Relaxed surfaces of Sc5Pt9Si7 (P-6)

Miller indices refer to the conventional cell with roughly a = 10.0 Å, c = 3.9 Å. A slab's termination, or an adsorbate's site, needn't be the most stable one. Unless it was free, the lattice is the bulk crystal's, which may come from another functional.

A (21-31) slab (36 Pt, 20 Sc and 28 Si atoms), relaxed in r2SCAN with the first 42 atoms held:
84
Lattice="10.6954 0 0 -1.797 12.5193 0 0 0 23.8776" pbc="T T F"
Pt 8.838 4.756 9.951
Si 2.769 5.084 10.015
Si -0.572 6.857 10.048
Si 3.484 10.467 10.02
Pt 1.709 2.516 10.281
Pt 5.952 11.737 10.321
Sc 7.611 2.112 10.392
Sc 2.13 7.908 10.445
Pt 5.169 0.34 10.606
Pt 5.147 8.951 10.672
Pt -1.27 9.471 10.732
Pt 4.877 6.108 10.778
Pt 1.241 10.964 10.773
Sc 0 0 10.862
Si 10.216 2.966 11.051
Sc 4.41 3.14 11.128
Pt 0.714 5.124 11.14
Sc 7.572 7.267 11.065
Si 6.768 4.612 11.278
Si 2.842 0.816 11.426
Si 7.245 10.053 11.358
Si 6.702 0.579 12.521
Pt -0.437 7.387 12.451
Si 4.189 7.715 12.516
Si 0.848 9.487 12.549
Pt 9.169 1.848 12.822
Pt 3.13 5.146 12.782
Sc 9.031 4.742 12.892
Sc 3.551 10.538 12.945
Pt 6.589 2.97 13.106
Pt 6.567 11.581 13.172
Pt 0.15 12.101 13.232
Pt 4.458 1.075 13.273
Pt 6.297 8.739 13.279
Sc 1.42 2.631 13.362
Si 0.941 5.597 13.552
Sc 5.831 5.771 13.629
Pt 2.134 7.755 13.641
Sc 8.992 9.898 13.566
Si 8.188 7.242 13.779
Si 10.463 0.164 13.859
Si 4.263 3.446 13.927
Si 8.733 4.369 7.523
Si 2.229 8.038 7.453
Pt 7.45 2.198 7.68
Si 1.419 2.408 7.666
Sc 4.382 11.961 7.879
Pt 0.351 0.066 8.026
Sc 0.681 5.2 8.126
Pt 4.369 9.161 8.053
Pt 3.629 6.366 8.215
Pt 1.934 10.317 8.178
Pt 0.04 8.258 8.327
Pt 3.432 3.493 8.354
Pt 8.108 6.967 8.418
Si 8.77 0.343 8.506
Sc 6.14 4.663 8.531
Sc 3.045 0.468 8.641
Si 5.283 1.994 8.56
Pt 9.984 2.555 8.608
Sc 7.455 9.806 8.601
Si 5.819 7.434 8.67
Si -0.388 10.627 8.713
Pt 0.862 9.982 15.046
Si 5.702 10.326 15.106
Sc 6.958 0.637 15.227
Si 8.158 3.202 15.196
Si 2.197 12.235 15.165
Pt -0.142 4.381 15.261
Pt 4.563 7.765 15.333
Pt 7.976 5.622 15.537
Sc -0.269 7.267 15.515
Pt 9.941 1.652 15.642
Pt 3.315 2.061 15.624
Sc 2.863 5.352 15.625
Pt 5.758 3.848 15.695
Pt 3.525 10.43 15.749
Pt 7.793 11.305 15.718
Si 2.32 8.261 16.068
Sc 7.261 8.34 16.115
Sc -0.366 12.404 16.095
Si 1.242 2.76 16.28
Si -1.183 9.725 16.318
Si 5.716 6.044 16.413

A (21-31) slab (36 Pt, 20 Sc and 28 Si atoms), relaxed in r2SCAN with the first 42 atoms held:
84
Lattice="10.6954 0 0 -1.797 12.5193 0 0 0 23.8776" pbc="T T F"
Si 2.229 8.038 6.203
Si 8.733 4.369 6.273
Pt 7.45 2.198 6.43
Si 1.419 2.408 6.416
Sc 4.382 11.961 6.629
Pt 0.351 0.066 6.776
Pt 4.369 9.161 6.803
Sc 0.681 5.2 6.876
Pt 1.934 10.317 6.928
Pt 3.629 6.366 6.965
Pt 3.432 3.493 7.104
Pt 0.04 8.258 7.077
Pt 8.108 6.967 7.168
Si 8.77 0.343 7.256
Si 5.283 1.994 7.31
Sc 6.14 4.663 7.281
Sc 3.045 0.468 7.391
Pt 9.984 2.555 7.358
Si 5.819 7.434 7.42
Sc 7.455 9.806 7.351
Si -0.388 10.627 7.463
Pt 8.838 4.756 8.701
Si 2.769 5.084 8.765
Si -0.572 6.857 8.798
Si 3.484 10.467 8.77
Pt 1.709 2.516 9.031
Sc 7.611 2.112 9.142
Pt 5.952 11.737 9.071
Sc 2.13 7.908 9.195
Pt 5.169 0.34 9.356
Pt 5.147 8.951 9.422
Pt 4.877 6.108 9.528
Pt -1.27 9.471 9.482
Pt 1.241 10.964 9.523
Sc 0 0 9.612
Si 10.216 2.966 9.801
Sc 7.572 7.267 9.815
Sc 4.41 3.14 9.878
Pt 0.714 5.124 9.89
Si 6.768 4.612 10.028
Si 7.245 10.053 10.108
Si 2.842 0.816 10.176
Si 6.719 0.587 11.211
Pt -0.44 7.414 11.187
Si 4.189 7.703 11.263
Si 0.811 9.548 11.364
Pt 9.145 1.823 11.531
Pt 3.118 5.128 11.528
Sc 8.993 4.717 11.638
Sc 3.554 10.573 11.704
Pt 6.623 2.969 11.873
Pt 6.566 11.576 11.914
Pt 4.48 1.06 12.003
Sc 1.436 2.628 12.024
Pt 6.282 8.715 12.018
Pt 0.149 12.074 12.001
Si 0.897 5.657 12.292
Sc 5.859 5.771 12.338
Sc 8.959 9.892 12.343
Pt 2.129 7.798 12.352
Si 8.23 7.251 12.525
Si 10.451 0.168 12.604
Si 4.26 3.401 12.665
Pt 0.844 9.988 13.849
Si 5.699 10.319 13.84
Sc 6.952 0.638 13.941
Si 2.198 12.235 13.917
Si 8.148 3.206 13.963
Pt -0.155 4.391 13.989
Pt 4.547 7.757 14.061
Sc 2.856 5.33 14.335
Pt 7.967 5.628 14.282
Sc -0.273 7.279 14.291
Pt 9.928 1.658 14.374
Pt 3.314 2.042 14.36
Pt 5.749 3.844 14.432
Pt 3.523 10.424 14.489
Pt 7.778 11.312 14.47
Si 2.316 8.251 14.805
Sc -0.377 12.411 14.845
Sc 7.244 8.329 14.852
Si 1.238 2.765 14.978
Si 5.699 6.038 15.135
Si -1.209 9.728 15.095

A (21-31) slab with H added as an adsorbate (1 H, 36 Pt, 20 Sc and 28 Si atoms), relaxed in r2SCAN with the first 42 atoms held:
85
Lattice="10.6954 0 0 -1.797 12.5193 0 0 0 23.8776" pbc="T T F"
Si 5.716 6.044 6.214
Si 1.242 2.76 6.347
Si -1.183 9.725 6.31
Sc 7.261 8.34 6.513
Sc -0.366 12.404 6.532
Si 2.32 8.261 6.56
Pt 5.758 3.848 6.932
Pt 3.525 10.43 6.879
Pt 7.793 11.305 6.91
Pt 9.941 1.652 6.986
Pt 3.315 2.061 7.004
Sc 2.863 5.352 7.003
Pt 7.976 5.622 7.091
Sc -0.269 7.267 7.113
Pt 4.563 7.765 7.295
Sc 6.958 0.637 7.401
Si 8.158 3.202 7.431
Pt -0.142 4.381 7.367
Si 5.702 10.326 7.521
Si 2.197 12.235 7.462
Pt 0.862 9.982 7.582
Si 4.263 3.446 8.701
Si 10.463 0.164 8.769
Si 8.188 7.242 8.849
Sc 5.831 5.771 8.999
Pt 2.134 7.755 8.987
Si 0.941 5.597 9.076
Sc 8.992 9.898 9.062
Sc 1.42 2.631 9.265
Pt 6.297 8.739 9.349
Pt 4.458 1.075 9.354
Pt 0.15 12.101 9.395
Pt 6.589 2.97 9.521
Pt 6.567 11.581 9.455
Sc 9.031 4.742 9.735
Sc 3.551 10.538 9.682
Pt 9.169 1.848 9.806
Pt 3.13 5.146 9.846
Si 6.702 0.579 10.107
Si 4.189 7.715 10.112
Si 0.848 9.487 10.079
Pt -0.437 7.387 10.176
Si 2.866 0.807 11.19
Si 7.239 10.05 11.228
Si 6.764 4.593 11.346
Sc 4.443 3.123 11.538
Pt 0.74 5.129 11.458
Si 10.211 2.954 11.57
Sc 7.536 7.246 11.557
Pt 4.906 6.111 11.832
Pt 1.244 10.961 11.844
Sc -1.758 12.478 11.758
Pt 5.206 0.41 12.038
Pt 5.136 8.948 11.954
Pt -1.286 9.492 11.982
Sc 2.141 7.905 12.115
Sc 7.563 2.097 12.277
Pt 1.695 2.498 12.29
Pt 5.944 11.705 12.337
Pt 8.847 4.698 12.576
Si 2.798 5.081 12.609
Si -0.617 6.847 12.564
Si 3.544 10.549 12.651
Si 5.862 7.422 13.949
Si -0.341 10.631 13.933
Sc 3.074 0.477 13.973
Pt 9.999 2.566 14.019
Sc 7.474 9.822 14.024
Si 8.812 0.354 14.108
Si 5.279 2.004 14.147
Sc 6.138 4.655 14.092
Pt 8.146 6.869 14.204
Pt 3.413 3.499 14.263
Pt 0.093 8.247 14.275
Pt 3.675 6.405 14.379
Pt 2.005 10.294 14.416
Sc 0.693 5.213 14.459
Pt 0.393 0.079 14.604
Pt 4.457 9.107 14.767
Sc 4.435 12.01 14.786
Si 1.425 2.402 14.949
Pt 7.473 2.219 14.955
Si 8.74 4.411 15.058
Si 2.254 8.026 15.192
H 5.574 10.172 15.424

A (21-31) slab with H added as an adsorbate (1 H, 36 Pt, 20 Sc and 28 Si atoms), relaxed in r2SCAN with the first 42 atoms held:
85
Lattice="10.6954 0 0 -1.797 12.5193 0 0 0 23.8776" pbc="T T F"
Si 5.716 6.044 6.214
Si 1.242 2.76 6.347
Si -1.183 9.725 6.31
Sc 7.261 8.34 6.513
Sc -0.366 12.404 6.532
Si 2.32 8.261 6.56
Pt 5.758 3.848 6.932
Pt 3.525 10.43 6.879
Pt 7.793 11.305 6.91
Pt 9.941 1.652 6.986
Pt 3.315 2.061 7.004
Sc 2.863 5.352 7.003
Pt 7.976 5.622 7.091
Sc -0.269 7.267 7.113
Pt 4.563 7.765 7.295
Sc 6.958 0.637 7.401
Si 8.158 3.202 7.431
Pt -0.142 4.381 7.367
Si 5.702 10.326 7.521
Si 2.197 12.235 7.462
Pt 0.862 9.982 7.582
Si 4.263 3.446 8.701
Si 10.463 0.164 8.769
Si 8.188 7.242 8.849
Sc 5.831 5.771 8.999
Pt 2.134 7.755 8.987
Si 0.941 5.597 9.076
Sc 8.992 9.898 9.062
Sc 1.42 2.631 9.265
Pt 6.297 8.739 9.349
Pt 4.458 1.075 9.354
Pt 0.15 12.101 9.395
Pt 6.589 2.97 9.521
Pt 6.567 11.581 9.455
Sc 9.031 4.742 9.735
Sc 3.551 10.538 9.682
Pt 9.169 1.848 9.806
Pt 3.13 5.146 9.846
Si 6.702 0.579 10.107
Si 4.189 7.715 10.112
Si 0.848 9.487 10.079
Pt -0.437 7.387 10.176
Si 2.87 0.785 11.193
Si 7.253 10.068 11.212
Si 6.762 4.607 11.342
Sc 4.444 3.117 11.534
Pt 0.743 5.127 11.458
Sc 7.542 7.254 11.543
Si 10.206 2.961 11.574
Pt 4.892 6.113 11.841
Sc -1.765 12.489 11.764
Pt 5.173 8.966 11.906
Pt 1.263 10.925 11.877
Pt -1.273 9.524 11.955
Pt 5.195 0.369 12.06
Sc 2.142 7.883 12.118
Sc 7.559 2.11 12.271
Pt 1.695 2.491 12.278
Pt 5.964 11.732 12.323
Pt 8.84 4.714 12.584
Si 2.792 5.065 12.626
Si -0.623 6.847 12.555
Si 3.512 10.519 12.679
Si 5.817 7.426 13.913
Sc 3.025 0.501 13.968
Pt 9.971 2.584 14.015
Sc 7.467 9.794 13.974
Si -0.392 10.651 13.974
Si 8.773 0.358 14.122
Si 5.279 2.02 14.085
Sc 6.123 4.664 14.094
Pt 8.111 6.917 14.187
Pt 0.085 8.281 14.228
Pt 3.402 3.475 14.272
Pt 3.637 6.353 14.419
Sc 0.677 5.238 14.477
Pt 4.326 9.144 14.493
Pt 0.345 0.102 14.61
Pt 1.881 10.358 14.646
Sc 4.377 12.012 14.792
Pt 7.448 2.21 14.962
Si 1.394 2.43 14.952
Si 8.721 4.414 15.061
Si 2.227 8.027 15.147
H 2.324 11.814 15.422

A (21-31) slab with H added as an adsorbate (1 H, 36 Pt, 20 Sc and 28 Si atoms), relaxed in r2SCAN with the first 42 atoms held:
85
Lattice="10.6954 0 0 -1.797 12.5193 0 0 0 23.8776" pbc="T T F"
Si 5.716 6.044 6.214
Si 1.242 2.76 6.347
Si -1.183 9.725 6.31
Sc 7.261 8.34 6.513
Sc -0.366 12.404 6.532
Si 2.32 8.261 6.56
Pt 5.758 3.848 6.932
Pt 3.525 10.43 6.879
Pt 7.793 11.305 6.91
Pt 9.941 1.652 6.986
Pt 3.315 2.061 7.004
Sc 2.863 5.352 7.003
Pt 7.976 5.622 7.091
Sc -0.269 7.267 7.113
Pt 4.563 7.765 7.295
Sc 6.958 0.637 7.401
Si 8.158 3.202 7.431
Pt -0.142 4.381 7.367
Si 5.702 10.326 7.521
Si 2.197 12.235 7.462
Pt 0.862 9.982 7.582
Si 4.263 3.446 8.701
Si 10.463 0.164 8.769
Si 8.188 7.242 8.849
Sc 5.831 5.771 8.999
Pt 2.134 7.755 8.987
Si 0.941 5.597 9.076
Sc 8.992 9.898 9.062
Sc 1.42 2.631 9.265
Pt 6.297 8.739 9.349
Pt 4.458 1.075 9.354
Pt 0.15 12.101 9.395
Pt 6.589 2.97 9.521
Pt 6.567 11.581 9.455
Sc 9.031 4.742 9.735
Sc 3.551 10.538 9.682
Pt 9.169 1.848 9.806
Pt 3.13 5.146 9.846
Si 6.702 0.579 10.107
Si 4.189 7.715 10.112
Si 0.848 9.487 10.079
Pt -0.437 7.387 10.176
Si 2.863 0.799 11.193
Si 7.265 10.062 11.224
Si 6.754 4.602 11.35
Sc 4.44 3.111 11.54
Pt 0.732 5.13 11.469
Sc 7.536 7.247 11.53
Si 10.192 2.975 11.584
Pt 4.896 6.112 11.839
Pt 1.244 10.954 11.839
Sc -1.758 12.483 11.765
Pt 5.168 8.96 11.912
Pt 5.204 0.388 12.035
Pt -1.275 9.47 11.995
Sc 2.135 7.894 12.119
Sc 7.564 2.105 12.275
Pt 1.683 2.489 12.286
Pt 5.959 11.717 12.319
Pt 8.817 4.764 12.603
Si 2.795 5.059 12.616
Si -0.629 6.86 12.563
Si 3.532 10.536 12.657
Si 5.827 7.378 13.895
Sc 3.052 0.453 13.972
Pt 9.98 2.587 14.019
Sc 7.447 9.782 14.01
Si -0.37 10.622 13.961
Si 8.781 0.343 14.121
Si 5.277 1.966 14.122
Sc 6.086 4.625 14.118
Pt 3.411 3.456 14.268
Pt 8.172 6.846 14.349
Pt 0.085 8.214 14.292
Pt 3.648 6.34 14.405
Pt 1.951 10.293 14.443
Sc 0.71 5.216 14.473
Pt 4.411 9.133 14.544
Pt 0.358 0.078 14.604
Sc 4.407 11.948 14.799
Si 1.408 2.386 14.941
Pt 7.455 2.202 14.964
Si 8.702 4.391 15.048
Si 2.264 8.019 15.154
H 8.065 7.982 15.5

A (21-31) slab with CO added as an adsorbate (1 C, 1 O, 36 Pt, 20 Sc and 28 Si atoms), relaxed in r2SCAN with the first 42 atoms held:
86
Lattice="10.6954 0 0 -1.797 12.5193 0 0 0 23.8776" pbc="T T F"
Si 5.716 6.044 6.214
Si 1.242 2.76 6.347
Si -1.183 9.725 6.31
Sc 7.261 8.34 6.513
Sc -0.366 12.404 6.532
Si 2.32 8.261 6.56
Pt 5.758 3.848 6.932
Pt 3.525 10.43 6.879
Pt 7.793 11.305 6.91
Pt 9.941 1.652 6.986
Pt 3.315 2.061 7.004
Sc 2.863 5.352 7.003
Pt 7.976 5.622 7.091
Sc -0.269 7.267 7.113
Pt 4.563 7.765 7.295
Sc 6.958 0.637 7.401
Si 8.158 3.202 7.431
Pt -0.142 4.381 7.367
Si 5.702 10.326 7.521
Si 2.197 12.235 7.462
Pt 0.862 9.982 7.582
Si 4.263 3.446 8.701
Si 10.463 0.164 8.769
Si 8.188 7.242 8.849
Sc 5.831 5.771 8.999
Pt 2.134 7.755 8.987
Si 0.941 5.597 9.076
Sc 8.992 9.898 9.062
Sc 1.42 2.631 9.265
Pt 6.297 8.739 9.349
Pt 4.458 1.075 9.354
Pt 0.15 12.101 9.395
Pt 6.589 2.97 9.521
Pt 6.567 11.581 9.455
Sc 9.031 4.742 9.735
Sc 3.551 10.538 9.682
Pt 9.169 1.848 9.806
Pt 3.13 5.146 9.846
Si 6.702 0.579 10.107
Si 4.189 7.715 10.112
Si 0.848 9.487 10.079
Pt -0.437 7.387 10.176
Si 2.869 0.803 11.186
Si 7.236 10.053 11.22
Si 6.763 4.595 11.344
Sc 4.442 3.122 11.535
Pt 0.741 5.126 11.459
Sc 7.536 7.25 11.549
Si 10.215 2.947 11.571
Pt 4.902 6.101 11.836
Pt 1.251 10.961 11.842
Sc -1.751 12.469 11.759
Pt -1.274 9.521 11.936
Pt 5.213 0.398 12.031
Pt 5.143 8.941 12.013
Sc 2.146 7.906 12.13
Sc 7.565 2.089 12.278
Pt 1.699 2.489 12.289
Pt 5.959 11.71 12.352
Pt 8.841 4.677 12.571
Si 2.795 5.079 12.615
Si -0.633 6.827 12.55
Si 3.538 10.547 12.631
Si 5.87 7.394 13.918
Si -0.31 10.622 13.925
Sc 3.085 0.456 13.962
Pt 10.001 2.562 14.024
Sc 7.538 9.776 13.996
Si 8.836 0.351 14.113
Si 5.272 2.004 14.147
Sc 6.12 4.65 14.107
Pt 8.148 6.84 14.212
Pt 3.41 3.489 14.262
Pt -0.026 8.243 14.274
Pt 3.667 6.417 14.375
Pt 2.032 10.162 14.396
Sc 0.689 5.203 14.466
Pt 0.42 0.073 14.599
Pt 4.675 9.248 14.822
Sc 4.429 12.06 14.761
Pt 7.475 2.202 14.957
Si 1.43 2.395 14.95
Si 8.724 4.399 15.052
Si 2.114 7.907 15.139
C 5.112 9.506 16.598
O 5.4 9.634 17.705

A (21-31) slab with CO added as an adsorbate (1 C, 1 O, 36 Pt, 20 Sc and 28 Si atoms), relaxed in r2SCAN with the first 42 atoms held:
86
Lattice="10.6954 0 0 -1.797 12.5193 0 0 0 23.8776" pbc="T T F"
Si 5.716 6.044 6.214
Si 1.242 2.76 6.347
Si -1.183 9.725 6.31
Sc 7.261 8.34 6.513
Sc -0.366 12.404 6.532
Si 2.32 8.261 6.56
Pt 5.758 3.848 6.932
Pt 3.525 10.43 6.879
Pt 7.793 11.305 6.91
Pt 9.941 1.652 6.986
Pt 3.315 2.061 7.004
Sc 2.863 5.352 7.003
Pt 7.976 5.622 7.091
Sc -0.269 7.267 7.113
Pt 4.563 7.765 7.295
Sc 6.958 0.637 7.401
Si 8.158 3.202 7.431
Pt -0.142 4.381 7.367
Si 5.702 10.326 7.521
Si 2.197 12.235 7.462
Pt 0.862 9.982 7.582
Si 4.263 3.446 8.701
Si 10.463 0.164 8.769
Si 8.188 7.242 8.849
Sc 5.831 5.771 8.999
Pt 2.134 7.755 8.987
Si 0.941 5.597 9.076
Sc 8.992 9.898 9.062
Sc 1.42 2.631 9.265
Pt 6.297 8.739 9.349
Pt 4.458 1.075 9.354
Pt 0.15 12.101 9.395
Pt 6.589 2.97 9.521
Pt 6.567 11.581 9.455
Sc 9.031 4.742 9.735
Sc 3.551 10.538 9.682
Pt 9.169 1.848 9.806
Pt 3.13 5.146 9.846
Si 6.702 0.579 10.107
Si 4.189 7.715 10.112
Si 0.848 9.487 10.079
Pt -0.437 7.387 10.176
Si 2.87 0.804 11.186
Si 7.234 10.053 11.222
Si 6.766 4.594 11.342
Sc 4.441 3.125 11.531
Pt 0.744 5.128 11.459
Sc 7.543 7.248 11.547
Si 10.217 2.949 11.569
Pt 4.909 6.098 11.831
Pt 1.268 10.963 11.835
Sc -1.75 12.473 11.756
Pt -1.268 9.528 11.932
Pt 5.215 0.41 12.029
Pt 5.138 8.934 12.003
Sc 2.163 7.929 12.134
Sc 7.566 2.089 12.271
Pt 1.701 2.491 12.287
Pt 5.946 11.687 12.372
Si -0.624 6.83 12.549
Pt 8.843 4.68 12.57
Si 2.796 5.083 12.608
Si 3.566 10.573 12.677
Si 5.882 7.377 13.915
Si -0.323 10.631 13.925
Sc 3.089 0.457 13.959
Pt 10.004 2.57 14.02
Sc 7.545 9.76 13.989
Si 8.834 0.359 14.097
Si 5.271 2.016 14.132
Sc 6.127 4.644 14.104
Pt 8.159 6.841 14.214
Pt 3.412 3.504 14.261
Pt -0.02 8.246 14.271
Pt 3.669 6.411 14.373
Pt 2.002 10.187 14.397
Sc 0.692 5.21 14.47
Pt 0.414 0.085 14.595
Pt 4.576 9.16 14.786
Pt 7.477 2.224 14.943
Si 1.436 2.399 14.942
Sc 4.42 12.123 14.867
Si 8.735 4.413 15.055
Si 2.125 7.919 15.132
C 4.935 10.16 16.285
O 4.98 11.139 16.956

A (21-31) slab with CO added as an adsorbate (1 C, 1 O, 36 Pt, 20 Sc and 28 Si atoms), relaxed in r2SCAN with the first 42 atoms held:
86
Lattice="10.6954 0 0 -1.797 12.5193 0 0 0 23.8776" pbc="T T F"
Si 5.716 6.044 6.214
Si 1.242 2.76 6.347
Si -1.183 9.725 6.31
Sc 7.261 8.34 6.513
Sc -0.366 12.404 6.532
Si 2.32 8.261 6.56
Pt 5.758 3.848 6.932
Pt 3.525 10.43 6.879
Pt 7.793 11.305 6.91
Pt 9.941 1.652 6.986
Pt 3.315 2.061 7.004
Sc 2.863 5.352 7.003
Pt 7.976 5.622 7.091
Sc -0.269 7.267 7.113
Pt 4.563 7.765 7.295
Sc 6.958 0.637 7.401
Si 8.158 3.202 7.431
Pt -0.142 4.381 7.367
Si 5.702 10.326 7.521
Si 2.197 12.235 7.462
Pt 0.862 9.982 7.582
Si 4.263 3.446 8.701
Si 10.463 0.164 8.769
Si 8.188 7.242 8.849
Sc 5.831 5.771 8.999
Pt 2.134 7.755 8.987
Si 0.941 5.597 9.076
Sc 8.992 9.898 9.062
Sc 1.42 2.631 9.265
Pt 6.297 8.739 9.349
Pt 4.458 1.075 9.354
Pt 0.15 12.101 9.395
Pt 6.589 2.97 9.521
Pt 6.567 11.581 9.455
Sc 9.031 4.742 9.735
Sc 3.551 10.538 9.682
Pt 9.169 1.848 9.806
Pt 3.13 5.146 9.846
Si 6.702 0.579 10.107
Si 4.189 7.715 10.112
Si 0.848 9.487 10.079
Pt -0.437 7.387 10.176
Si 2.857 0.803 11.187
Si 7.258 10.056 11.239
Si 6.755 4.603 11.355
Sc 4.437 3.111 11.54
Pt 0.737 5.121 11.456
Si 10.193 2.971 11.579
Sc 7.551 7.247 11.568
Pt 1.23 10.963 11.829
Sc -1.777 12.489 11.757
Pt 4.897 6.11 11.852
Pt 5.162 8.952 11.915
Pt 5.186 0.381 12.035
Pt -1.277 9.464 11.97
Sc 2.137 7.879 12.108
Sc 7.553 2.108 12.275
Pt 1.676 2.48 12.287
Pt 5.938 11.717 12.304
Pt 8.837 4.758 12.584
Si 2.789 5.056 12.621
Si -0.573 6.873 12.571
Si 3.512 10.519 12.643
Si -0.39 10.64 13.891
Sc 3.035 0.444 13.96
Pt 9.963 2.574 14.012
Si 5.819 7.366 13.962
Si 8.754 0.336 14.117
Si 5.255 1.949 14.117
Sc 6.05 4.625 14.116
Sc 7.34 9.873 14.077
Pt 3.397 3.452 14.269
Pt 3.605 6.351 14.404
Pt 8.141 6.757 14.431
Pt 1.898 10.239 14.403
Sc 0.68 5.18 14.473
Pt -0.108 8.215 14.458
Pt 4.376 9.127 14.539
Pt 0.347 0.08 14.575
Sc 4.373 11.92 14.794
Si 1.396 2.378 14.938
Pt 7.426 2.172 14.964
Si 8.642 4.329 15.037
Si 2.164 7.989 15.136
C 8.743 8.316 15.507
O 8.188 9.224 16.092

A (21-31) slab (36 Pt, 20 Sc and 28 Si atoms), relaxed in r2SCAN with the first 42 atoms held:
84
Lattice="10.6954 0 0 -1.797 12.5193 0 0 0 23.8776" pbc="T T F"
Si 5.716 6.044 6.214
Si 1.242 2.76 6.347
Si -1.183 9.725 6.31
Sc 7.261 8.34 6.513
Sc -0.366 12.404 6.532
Si 2.32 8.261 6.56
Pt 5.758 3.848 6.932
Pt 3.525 10.43 6.879
Pt 7.793 11.305 6.91
Pt 9.941 1.652 6.986
Pt 3.315 2.061 7.004
Sc 2.863 5.352 7.003
Pt 7.976 5.622 7.091
Sc -0.269 7.267 7.113
Pt 4.563 7.765 7.295
Sc 6.958 0.637 7.401
Si 8.158 3.202 7.431
Pt -0.142 4.381 7.367
Si 5.702 10.326 7.521
Si 2.197 12.235 7.462
Pt 0.862 9.982 7.582
Si 4.263 3.446 8.701
Si 10.463 0.164 8.769
Si 8.188 7.242 8.849
Sc 5.831 5.771 8.999
Pt 2.134 7.755 8.987
Si 0.941 5.597 9.076
Sc 8.992 9.898 9.062
Sc 1.42 2.631 9.265
Pt 6.297 8.739 9.349
Pt 4.458 1.075 9.354
Pt 0.15 12.101 9.395
Pt 6.589 2.97 9.521
Pt 6.567 11.581 9.455
Sc 9.031 4.742 9.735
Sc 3.551 10.538 9.682
Pt 9.169 1.848 9.806
Pt 3.13 5.146 9.846
Si 6.702 0.579 10.107
Si 4.189 7.715 10.112
Si 0.848 9.487 10.079
Pt -0.437 7.387 10.176
Si 2.865 0.8 11.192
Si 7.253 10.062 11.219
Si 6.76 4.6 11.347
Sc 4.44 3.121 11.537
Pt 0.743 5.127 11.46
Si 10.209 2.956 11.572
Sc 7.536 7.247 11.554
Pt 4.894 6.115 11.843
Pt 1.245 10.955 11.841
Sc -1.765 12.482 11.765
Pt 5.166 8.96 11.921
Pt 5.199 0.395 12.042
Pt -1.281 9.499 11.975
Sc 2.136 7.884 12.109
Sc 7.56 2.102 12.275
Pt 1.693 2.495 12.289
Pt 5.956 11.725 12.319
Pt 8.845 4.703 12.58
Si 2.794 5.069 12.627
Si -0.624 6.842 12.559
Si 3.526 10.54 12.661
Si 5.838 7.433 13.948
Sc 3.046 0.465 13.971
Pt 9.982 2.569 14.015
Sc 7.45 9.809 13.996
Si -0.383 10.633 13.962
Si 8.78 0.35 14.124
Si 5.275 1.989 14.124
Sc 6.12 4.658 14.097
Pt 8.121 6.875 14.206
Pt 3.408 3.473 14.272
Pt 0.056 8.242 14.273
Pt 3.652 6.364 14.408
Sc 0.683 5.222 14.48
Pt 4.378 9.16 14.549
Pt 1.936 10.323 14.454
Pt 0.357 0.084 14.618
Sc 4.399 11.975 14.799
Si 1.407 2.403 14.948
Pt 7.457 2.221 14.959
Si 8.725 4.409 15.058
Si 2.238 8.032 15.14

A (21-31) slab (45 Pt, 25 Sc and 35 Si atoms), relaxed in r2SCAN with the first 34 atoms held:
105
Lattice="10.6954 0 0 -1.797 12.5193 0 0 0 26.3783" pbc="T T F"
Si 10.216 2.966 11.051
Sc 4.41 3.14 11.128
Pt 0.714 5.124 11.14
Sc 7.572 7.267 11.065
Si 6.768 4.612 11.278
Si 2.842 0.816 11.426
Si 7.245 10.053 11.358
Si 6.702 0.579 12.521
Pt -0.437 7.387 12.451
Si 4.189 7.715 12.516
Si 0.848 9.487 12.549
Pt 9.169 1.848 12.822
Pt 3.13 5.146 12.782
Sc 9.031 4.742 12.892
Sc 3.551 10.538 12.945
Pt 6.589 2.97 13.106
Pt 6.567 11.581 13.172
Pt 0.15 12.101 13.232
Pt 4.458 1.075 13.273
Pt 6.297 8.739 13.279
Sc 1.42 2.631 13.362
Si 0.941 5.597 13.552
Sc 5.831 5.771 13.629
Pt 2.134 7.755 13.641
Sc 8.992 9.898 13.566
Si 8.188 7.242 13.779
Si 10.463 0.164 13.859
Si 4.263 3.446 13.927
Si 8.122 3.209 15.022
Pt 0.983 10.017 14.952
Si 5.609 10.345 15.017
Si 2.269 12.118 15.05
Pt -0.106 4.479 15.323
Pt 4.55 7.777 15.283
Si 2.239 8.039 7.477
Si 8.715 4.421 7.562
Pt 7.448 2.226 7.672
Si 1.403 2.408 7.675
Sc 4.396 11.987 7.826
Pt 0.349 0.089 8.011
Sc 0.682 5.228 8.125
Pt 4.386 9.173 8.076
Pt 3.651 6.376 8.217
Pt 1.94 10.326 8.169
Pt 0.052 8.251 8.329
Pt 3.407 3.485 8.35
Pt 8.124 6.884 8.408
Si 8.77 0.356 8.503
Si 5.269 2.003 8.528
Sc 6.113 4.667 8.526
Sc 3.042 0.466 8.647
Pt 9.975 2.577 8.602
Sc 7.453 9.805 8.595
Si 5.84 7.437 8.679
Si -0.383 10.637 8.651
Pt 8.829 4.706 10.036
Si 2.783 5.083 9.994
Si -0.614 6.844 10.038
Si 3.522 10.549 9.967
Pt 1.687 2.501 10.316
Pt 5.948 11.737 10.314
Sc 7.558 2.11 10.365
Sc 2.136 7.892 10.528
Pt 5.183 0.404 10.58
Pt -1.266 9.506 10.645
Pt 5.16 8.961 10.704
Pt 4.892 6.121 10.78
Pt 1.241 10.963 10.783
Sc -1.77 12.476 10.847
Sc -0.283 7.342 15.396
Sc 6.785 0.675 15.465
Pt 8.05 5.603 15.624
Pt 9.792 1.689 15.671
Pt 3.366 2.195 15.755
Pt 5.893 3.697 15.758
Sc 2.866 5.249 15.757
Pt 7.713 11.342 15.776
Si 2.326 8.273 16.051
Sc 7.272 8.405 16.094
Pt 3.557 10.408 16.12
Sc -0.292 12.517 16.089
Si -1.045 9.879 16.279
Si 1.182 2.794 16.363
Si 5.677 6.034 16.418
Pt 4.075 0.09 17.56
Si 8.928 0.422 17.599
Si 5.416 2.338 17.663
Sc 8.381 3.261 17.729
Si 9.575 5.829 17.723
Pt 1.267 7.005 17.741
Pt 5.974 10.387 17.822
Pt 9.395 8.253 18.035
Sc 1.152 9.893 18.049
Pt 0.655 4.272 18.149
Pt 4.733 4.669 18.113
Sc 4.283 7.958 18.098
Pt 6.749 0.535 18.248
Pt 0.312 1.412 18.226
Pt 7.173 6.472 18.183
Sc 2.85 2.511 18.601
Si 3.738 10.88 18.558
Sc 8.682 10.958 18.615
Si 2.659 5.384 18.734
Si 0.236 12.354 18.838
Si 7.126 8.667 18.889
